Relaxed structures: Pnma LaBO3(101) on Pnna GeAsSe(001)

1 cell of LaBO3(101) on 1 of GeAsSe(001), with [010] along [100]; the film is strained by +1.1% and −0.3% in the plane and −0.1% along its normal. The learned potential PET-MAD placed the film on the substrate, for up to three pairs of terminations. DFT then relaxed up to 6 Å on each side of the interface, with the rest of the substrate held and the rest of the film rigid, and the same atoms of each slab alone.

The interface (16 As, 16 B, 16 Ge, 16 La, 48 O and 16 Se atoms), relaxed in r2SCAN+rVV10:
128
Lattice="5.0911 0 0 0 10.1889 0 0 0 56" pbc="T T F"
Se 4.739 1.583 7.266
Se 2.9 8.609 7.264
As 2.148 4.232 7.542
As 0.402 5.965 7.54
Ge 3.823 0 8.748
Ge 1.03 2.556 8.94
Ge 1.521 7.64 8.942
Ge 3.821 5.096 9.144
As 2.145 0.879 10.34
As 0.406 9.315 10.346
Se 4.718 3.491 10.62
Se 2.925 6.698 10.619
Se 2.181 3.502 13.243
Se 0.365 6.687 13.243
As 4.691 0.873 13.478
As 2.945 9.316 13.478
Ge 1.273 5.094 14.728
Ge 3.595 2.547 14.904
Ge 4.041 7.642 14.904
Ge 1.273 0 15.08
As 4.691 4.222 16.33
As 2.945 5.967 16.33
Se 2.181 1.592 16.565
Se 0.365 8.597 16.565
Se 4.726 1.592 19.164
Se 2.91 8.597 19.164
As 2.146 4.222 19.399
As 0.4 5.967 19.399
Ge 3.818 0 20.65
Ge 1.05 2.547 20.826
Ge 1.496 7.642 20.826
Ge 3.818 5.094 21.001
As 2.146 0.873 22.252
As 0.4 9.316 22.252
Se 4.726 3.502 22.487
Se 2.91 6.687 22.487
Se 2.167 3.435 25.092
Se 0.441 6.739 25.084
As 4.714 0.853 25.446
As 2.935 9.337 25.448
Ge 1.265 5.067 26.535
Ge 3.599 2.568 26.788
Ge 4.097 7.628 26.754
Ge 1.27 10.184 27.093
As 2.97 5.941 28.093
As 4.725 4.222 28.204
Se 2.224 1.629 28.515
Se 0.261 8.612 28.55
O 1.168 5.127 30.788
O 3.831 5.13 30.915
B 5.063 5.657 31.177
La 2.479 7.309 31.222
O 1.313 9.486 31.548
O 3.657 9.407 31.663
B 2.494 10.1 31.85
O 0 6.869 31.861
La 2.482 3.45 31.954
O 2.507 1.127 32.511
O 5.042 2.743 32.5
La 5.039 0.382 33.297
B 5.035 3.777 33.396
O 2.514 7.1 33.549
O 3.854 4.342 33.812
O 1.125 4.366 33.791
B 2.51 8.312 34.221
La 5.045 6.684 34.314
O 1.317 8.87 34.591
O 3.691 8.859 34.639
O 1.144 1.666 35.428
O 3.854 1.661 35.432
La 2.496 3.815 35.825
B 5.044 2.201 35.851
O 3.687 6.15 36.291
O 1.314 6.152 36.289
O 5.044 3.363 36.606
La 2.5 10.09 36.595
B 2.501 6.735 36.67
O 5.045 9.507 37.286
O 2.501 7.796 37.535
B 5.046 0.377 38.152
O 2.497 3.752 38.214
La 5.045 7.208 38.226
O 1.142 0.96 38.533
O 3.86 0.961 38.532
B 2.5 4.907 38.948
La 5.045 3.267 39.028
O 1.312 5.454 39.373
O 3.688 5.451 39.373
O 1.144 8.468 40.193
O 3.858 8.463 40.191
La 2.499 0.46 40.537
B 5.045 9.013 40.616
O 1.314 2.769 41.032
O 3.687 2.767 41.034
La 2.5 6.707 41.338
O 5.044 10.169 41.349
B 2.501 3.353 41.413
O 5.045 6.124 42.029
O 2.501 4.413 42.278
B 5.046 7.183 42.895
O 2.497 0.369 42.957
La 5.045 3.825 42.969
O 1.142 7.766 43.277
O 3.86 7.767 43.275
B 2.5 1.524 43.691
La 5.047 10.109 43.753
O 1.312 2.065 44.122
O 3.689 2.062 44.123
O 3.862 5.049 44.926
O 1.143 5.053 44.923
La 2.502 7.24 45.242
B 5.048 5.599 45.321
O 1.321 9.573 45.769
O 3.683 9.567 45.775
O 5.046 6.817 45.989
B 2.502 10.151 46.175
La 2.5 3.358 46.267
O 2.504 1 47.063
O 5.048 2.622 47.073
La 5.046 0.279 47.633
B 5.047 3.858 47.701
O 2.501 7.106 47.665
O 1.131 4.523 47.92
O 3.873 4.524 47.921
La 5.047 6.677 48.275
B 2.5 8.296 48.407
O 1.278 8.804 48.736
O 3.72 8.804 48.742

The strained slab of Pnma LaBO3(101) alone (16 B, 16 La and 48 O atoms), relaxed in r2SCAN+rVV10:
80
Lattice="5.0911 0 0 0 10.1889 0 0 0 32" pbc="T T F"
O 1.193 5.108 7.036
O 3.843 5.114 7.039
B 5.066 5.62 7.368
La 2.517 7.244 7.487
O 1.345 9.403 7.828
O 3.69 9.39 7.843
O 5.07 6.819 8.093
B 2.519 10.056 8.068
La 2.52 3.45 8.153
O 2.523 1.105 8.691
O 5.067 2.731 8.719
La 5.065 0.366 9.502
B 5.066 3.769 9.61
O 2.522 7.088 9.789
O 1.157 4.348 10.013
O 3.884 4.348 10.013
La 5.066 6.671 10.535
B 2.522 8.307 10.452
O 1.334 8.861 10.835
O 3.708 8.858 10.842
O 1.167 1.661 11.648
O 3.876 1.66 11.646
La 2.521 3.809 12.038
B 5.066 2.198 12.067
O 1.336 6.149 12.506
O 3.709 6.147 12.508
O 5.065 3.359 12.823
La 2.522 10.087 12.812
B 2.522 6.732 12.887
O 5.067 9.504 13.503
O 2.523 7.793 13.752
B 5.068 0.374 14.369
O 2.519 3.749 14.431
La 5.067 7.205 14.444
O 3.881 0.958 14.749
O 1.164 0.957 14.751
La 5.067 3.264 15.245
B 2.522 4.903 15.165
O 3.71 5.448 15.591
O 1.334 5.451 15.591
O 1.166 8.464 16.41
O 3.88 8.46 16.408
La 2.521 0.457 16.754
B 5.067 9.009 16.833
O 1.336 2.766 17.249
O 3.709 2.764 17.252
B 2.522 3.349 17.63
La 2.522 6.704 17.556
O 5.065 10.165 17.567
O 5.067 6.121 18.246
O 2.523 4.41 18.496
B 5.068 7.18 19.112
O 2.519 0.366 19.174
La 5.067 3.822 19.187
O 1.164 7.763 19.494
O 3.881 7.764 19.492
B 2.522 1.521 19.908
La 5.068 10.106 19.971
O 1.334 2.062 20.339
O 3.711 2.058 20.34
O 1.165 5.05 21.141
O 3.884 5.046 21.143
B 5.07 5.596 21.538
La 2.523 7.237 21.459
O 1.342 9.57 21.987
O 3.705 9.564 21.992
O 5.068 6.814 22.206
B 2.524 10.148 22.392
La 2.522 3.355 22.484
O 2.526 0.997 23.28
O 5.069 2.619 23.291
La 5.067 0.276 23.851
B 5.069 3.855 23.918
O 2.523 7.103 23.882
O 1.153 4.52 24.137
O 3.895 4.52 24.138
La 5.069 6.674 24.493
B 2.522 8.293 24.625
O 1.3 8.801 24.953
O 3.742 8.801 24.96
